Relaxed structures: Pm-3m ScAl3(100) on R-3m TlSbTe2(10-14)

5 cells of ScAl3(100) on 2 of TlSbTe2(10-14), with [02-1] along [1-210]; the film is strained by +2.0% and −2.5% in the plane and +0.4% along its normal. The learned potential PET-MAD placed the film on the substrate, for up to three pairs of terminations. DFT then relaxed up to 6 Å on each side of the interface, with the rest of the substrate held and the rest of the film rigid, and the same atoms of each slab alone.

The interface (45 Al, 14 Sb, 15 Sc, 28 Te and 14 Tl atoms), relaxed in r2SCAN+rVV10:
116
Lattice="8.8971 0 0 0 9.302 0 0 0 46.08" pbc="T T F"
Tl 4.444 5.963 6.826
Tl 8.893 5.963 6.826
Te 2.215 8.529 6.797
Te 6.664 8.529 6.797
Te 2.215 3.542 7.044
Te 6.663 3.542 7.044
Sb 4.447 1.208 7.079
Sb 8.896 1.208 7.079
Te 4.442 1.358 9.93
Te 8.89 1.358 9.93
Sb 2.216 3.582 9.96
Sb 6.665 3.582 9.96
Tl 2.221 8.142 10.081
Tl 6.67 8.142 10.081
Te 4.444 5.655 10.156
Te 8.892 5.655 10.156
Te 2.224 3.304 13.188
Te 6.673 3.304 13.188
Tl 0 0.792 13.311
Tl 4.449 0.792 13.311
Sb 0 5.443 13.311
Sb 4.449 5.443 13.311
Te 2.224 7.583 13.434
Te 6.673 7.583 13.434
Te 0 5.431 16.4
Te 4.449 5.431 16.4
Tl 2.224 2.92 16.523
Tl 6.673 2.92 16.523
Sb 2.224 7.571 16.523
Sb 6.673 7.571 16.523
Te 0 0.408 16.646
Te 4.449 0.408 16.646
Te 2.224 7.558 19.612
Te 6.673 7.558 19.612
Sb 0 0.396 19.735
Sb 4.449 0.396 19.735
Tl 0 5.047 19.735
Tl 4.449 5.047 19.735
Te 2.224 2.536 19.858
Te 6.673 2.536 19.858
Te 8.891 0.325 22.719
Sb 2.573 2.545 22.73
Sb 6.85 2.6 22.723
Te 4.459 0.379 22.787
Te 8.869 4.763 22.877
Te 4.483 4.681 23.005
Tl 6.741 7.16 23.238
Tl 2.294 7.144 23.79
Tl 0.473 2.47 25.201
Tl 3.837 2.731 26.079
Te 6.04 0.217 26.736
Sb 4.314 6.549 26.725
Sb 7.269 6.67 26.662
Te 6.848 3.521 26.799
Te 1.445 5.114 26.951
Te 1.447 9.228 26.978
Sc 3.931 8.915 28.803
Sc 7.565 1.468 28.893
Sc 0.421 7.069 28.913
Sc 2.211 3.265 29.032
Sc 5.777 5.18 28.95
Al 4.842 2.394 29.101
Al 8.459 4.255 29.115
Al 6.644 7.967 29.123
Al 3.118 6.096 29.151
Al 1.301 0.537 29.463
Al 5.749 0.535 31.009
Al 6.629 3.299 31.039
Al 4.001 4.249 31.049
Al 7.555 6.094 31.045
Al 4.891 7.05 31.033
Al 2.238 7.918 31.05
Al 3.162 1.456 31.079
Al 0.38 2.435 31.07
Al 1.321 5.175 31.067
Al 8.373 8.852 31.056
Al 1.322 0.511 33.096
Sc 7.542 1.44 33.115
Al 4.888 2.38 33.125
Sc 2.21 3.301 33.106
Al 8.433 4.249 33.117
Sc 5.765 5.167 33.109
Al 3.103 6.089 33.115
Sc 0.43 7.029 33.119
Al 6.65 7.945 33.108
Sc 4 8.888 33.121
Al 5.771 0.516 35.166
Al 3.1 1.443 35.166
Al 0.433 2.376 35.166
Al 6.659 3.303 35.166
Al 3.992 4.237 35.166
Al 1.32 5.163 35.166
Al 7.551 6.097 35.166
Al 4.879 7.024 35.166
Al 2.212 7.958 35.166
Al 8.438 8.884 35.166
Sc 7.547 1.444 37.195
Sc 2.209 3.304 37.195
Sc 5.768 5.164 37.195
Sc 0.429 7.025 37.195
Sc 3.988 8.885 37.195
Al 1.321 0.513 37.257
Al 4.88 2.374 37.257
Al 8.438 4.234 37.257
Al 3.1 6.095 37.257
Al 6.659 7.955 37.257
Al 5.77 0.517 39.309
Al 3.099 1.445 39.301
Al 0.431 2.377 39.309
Al 6.658 3.305 39.301
Al 3.99 4.237 39.309
Al 1.32 5.166 39.301
Al 7.549 6.098 39.309
Al 4.879 7.026 39.301
Al 2.211 7.958 39.309
Al 8.438 8.886 39.301

The strained slab of Pm-3m ScAl3(100) alone (45 Al and 15 Sc atoms), relaxed in r2SCAN+rVV10:
60
Lattice="8.8971 0 0 0 9.302 0 0 0 24" pbc="T T F"
Sc 7.543 1.449 6.815
Sc 2.204 3.31 6.815
Sc 5.763 5.17 6.815
Sc 0.425 7.03 6.815
Sc 3.984 8.891 6.815
Al 1.315 0.519 6.927
Al 4.873 2.379 6.927
Al 8.432 4.24 6.927
Al 3.094 6.1 6.927
Al 6.653 7.961 6.927
Al 5.763 0.519 8.879
Al 3.094 1.449 8.872
Al 0.425 2.379 8.879
Al 6.653 3.309 8.872
Al 3.984 4.24 8.879
Al 1.315 5.17 8.872
Al 7.543 6.1 8.879
Al 4.873 7.03 8.872
Al 2.204 7.96 8.879
Al 8.432 8.89 8.872
Sc 7.543 1.449 10.948
Sc 2.204 3.309 10.948
Sc 5.763 5.17 10.948
Sc 0.425 7.03 10.948
Sc 3.984 8.89 10.948
Al 1.314 0.518 10.96
Al 4.873 2.379 10.96
Al 8.432 4.239 10.96
Al 3.094 6.1 10.96
Al 6.653 7.96 10.96
Al 5.764 0.52 13.003
Al 3.092 1.447 13.004
Al 0.426 2.38 13.003
Al 6.651 3.307 13.004
Al 3.985 4.241 13.003
Al 1.313 5.168 13.004
Al 7.544 6.101 13.003
Al 4.872 7.028 13.004
Al 2.205 7.962 13.003
Al 8.431 8.888 13.004
Sc 7.54 1.448 15.032
Sc 2.202 3.308 15.032
Sc 5.761 5.168 15.032
Sc 0.422 7.029 15.032
Sc 3.981 8.889 15.032
Al 1.313 0.517 15.095
Al 4.872 2.378 15.095
Al 8.431 4.238 15.095
Al 3.093 6.099 15.095
Al 6.652 7.959 15.095
Al 5.763 0.521 17.146
Al 3.092 1.449 17.139
Al 0.424 2.381 17.146
Al 6.651 3.309 17.139
Al 3.983 4.242 17.146
Al 1.313 5.17 17.139
Al 7.542 6.102 17.146
Al 4.872 7.03 17.139
Al 2.204 7.962 17.146
Al 8.43 8.89 17.139

The interface (45 Al, 14 Sb, 15 Sc, 28 Te and 14 Tl atoms), relaxed in r2SCAN+rVV10:
116
Lattice="8.8971 0 0 0 9.302 0 0 0 46.08" pbc="T T F"
Tl 4.444 5.963 6.842
Tl 8.893 5.963 6.842
Te 2.215 8.529 6.812
Te 6.664 8.529 6.812
Sb 4.447 1.208 7.094
Sb 8.896 1.208 7.094
Te 2.215 3.542 7.059
Te 6.663 3.542 7.059
Te 4.442 1.358 9.945
Te 8.89 1.358 9.945
Sb 2.216 3.582 9.976
Sb 6.665 3.582 9.976
Tl 2.221 8.142 10.096
Tl 6.67 8.142 10.096
Te 4.444 5.655 10.171
Te 8.892 5.655 10.171
Te 2.224 3.304 13.203
Te 6.673 3.304 13.203
Tl 0 0.792 13.326
Tl 4.449 0.792 13.326
Sb 0 5.443 13.326
Sb 4.449 5.443 13.326
Te 2.224 7.583 13.45
Te 6.673 7.583 13.45
Te 0 5.431 16.415
Te 4.449 5.431 16.415
Tl 2.224 2.92 16.538
Tl 6.673 2.92 16.538
Sb 2.224 7.571 16.538
Sb 6.673 7.571 16.538
Te 0 0.408 16.661
Te 4.449 0.408 16.661
Te 2.224 7.558 19.627
Te 6.673 7.558 19.627
Sb 0 0.396 19.75
Sb 4.449 0.396 19.75
Tl 0 5.047 19.75
Tl 4.449 5.047 19.75
Te 2.224 2.536 19.873
Te 6.673 2.536 19.873
Te 4.45 0.334 22.708
Sb 6.71 2.611 22.748
Te 0.008 0.396 22.771
Sb 2.16 2.513 22.75
Te 4.475 4.698 22.878
Te 0.004 4.645 22.997
Tl 2.268 7.163 23.422
Tl 6.632 7.14 23.5
Tl 4.444 2.426 25.405
Tl 8.878 2.436 25.85
Sb 4.428 7.07 26.377
Te 2.448 0.144 26.628
Te 6.441 0.249 26.655
Te 2.448 4.576 26.663
Te 6.418 4.687 26.653
Sb 8.893 7.054 27.062
Al 5.348 0.546 29.047
Al 2.595 1.468 28.971
Al 8.894 2.407 29.004
Al 6.3 3.341 28.98
Al 3.547 4.262 29.049
Al 0.916 5.239 28.996
Al 7.161 6.105 29.034
Al 1.73 8.009 29.029
Al 7.975 8.873 28.991
Al 4.447 7.058 29.075
Al 7.126 1.473 30.997
Sc 4.447 2.405 30.997
Al 1.769 3.339 30.996
Al 5.365 5.188 30.982
Al 3.53 8.924 30.978
Sc 0.861 0.551 31.097
Sc 8.034 4.261 31.102
Sc 2.668 6.136 31.096
Al 8.896 7.057 31.095
Sc 6.226 7.978 31.096
Al 5.324 0.546 33.085
Al 2.663 1.489 33.081
Al 8.896 2.405 33.112
Al 6.233 3.321 33.082
Al 3.571 4.265 33.084
Al 0.9 5.181 33.104
Al 7.114 6.12 33.099
Al 4.448 7.057 33.098
Al 1.783 7.992 33.099
Al 7.996 8.931 33.103
Sc 0.889 0.546 35.137
Al 7.118 1.475 35.141
Sc 4.448 2.406 35.137
Al 1.78 3.335 35.141
Sc 8.007 4.266 35.137
Al 5.338 5.196 35.141
Sc 2.669 6.127 35.137
Al 0 7.056 35.141
Sc 6.227 7.987 35.137
Al 3.559 8.917 35.141
Al 5.339 0.549 37.212
Al 2.668 1.482 37.21
Al 0 2.409 37.212
Al 6.226 3.342 37.21
Al 3.559 4.269 37.212
Al 0.888 5.202 37.21
Al 7.118 6.13 37.212
Al 4.447 7.063 37.21
Al 1.78 7.99 37.212
Al 8.006 8.923 37.21
Sc 0.888 0.547 39.226
Al 7.117 1.479 39.245
Sc 4.447 2.408 39.226
Al 1.779 3.339 39.245
Sc 8.006 4.268 39.226
Al 5.338 5.2 39.245
Sc 2.667 6.129 39.226
Al -0.001 7.06 39.245
Sc 6.226 7.989 39.226
Al 3.558 8.921 39.245

The strained slab of Pm-3m ScAl3(100) alone (45 Al and 15 Sc atoms), relaxed in r2SCAN+rVV10:
60
Lattice="8.8971 0 0 0 9.302 0 0 0 24" pbc="T T F"
Al 5.344 0.54 6.861
Al 2.676 1.474 6.854
Al 0.007 2.401 6.861
Al 6.236 3.332 6.854
Al 3.566 4.262 6.862
Al 0.897 5.194 6.855
Al 7.125 6.122 6.861
Al 4.456 7.054 6.853
Al 1.786 7.983 6.862
Al 8.016 8.914 6.855
Al 7.124 1.468 8.905
Al 1.785 3.33 8.905
Al 5.345 5.19 8.905
Al 0.006 7.05 8.905
Al 3.565 8.911 8.905
Sc 0.896 0.54 8.971
Sc 4.455 2.4 8.97
Sc 8.013 4.259 8.971
Sc 2.676 6.121 8.97
Sc 6.233 7.981 8.97
Al 5.345 0.539 10.996
Al 2.676 1.472 10.998
Al 0.007 2.399 10.997
Al 6.235 3.332 10.998
Al 3.566 4.26 10.996
Al 0.897 5.193 10.998
Al 7.124 6.12 10.996
Al 4.456 7.053 10.998
Al 1.786 7.98 10.996
Al 8.015 8.914 10.998
Sc 0.898 0.54 13.039
Al 7.126 1.469 13.042
Sc 4.457 2.4 13.039
Al 1.788 3.329 13.042
Sc 8.016 4.261 13.039
Al 5.347 5.19 13.042
Sc 2.677 6.121 13.039
Al 0.009 7.05 13.042
Sc 6.236 7.981 13.039
Al 3.568 8.911 13.042
Al 5.347 0.543 15.114
Al 2.676 1.476 15.112
Al 0.009 2.403 15.114
Al 6.235 3.336 15.112
Al 3.568 4.263 15.114
Al 0.897 5.197 15.112
Al 7.127 6.124 15.114
Al 4.456 7.057 15.112
Al 1.788 7.984 15.114
Al 8.015 8.917 15.112
Sc 0.897 0.541 17.128
Al 7.126 1.473 17.147
Sc 4.455 2.402 17.128
Al 1.787 3.333 17.147
Sc 8.014 4.262 17.128
Al 5.346 5.194 17.147
Sc 2.676 6.123 17.128
Al 0.008 7.054 17.147
Sc 6.235 7.983 17.128
Al 3.567 8.915 17.147
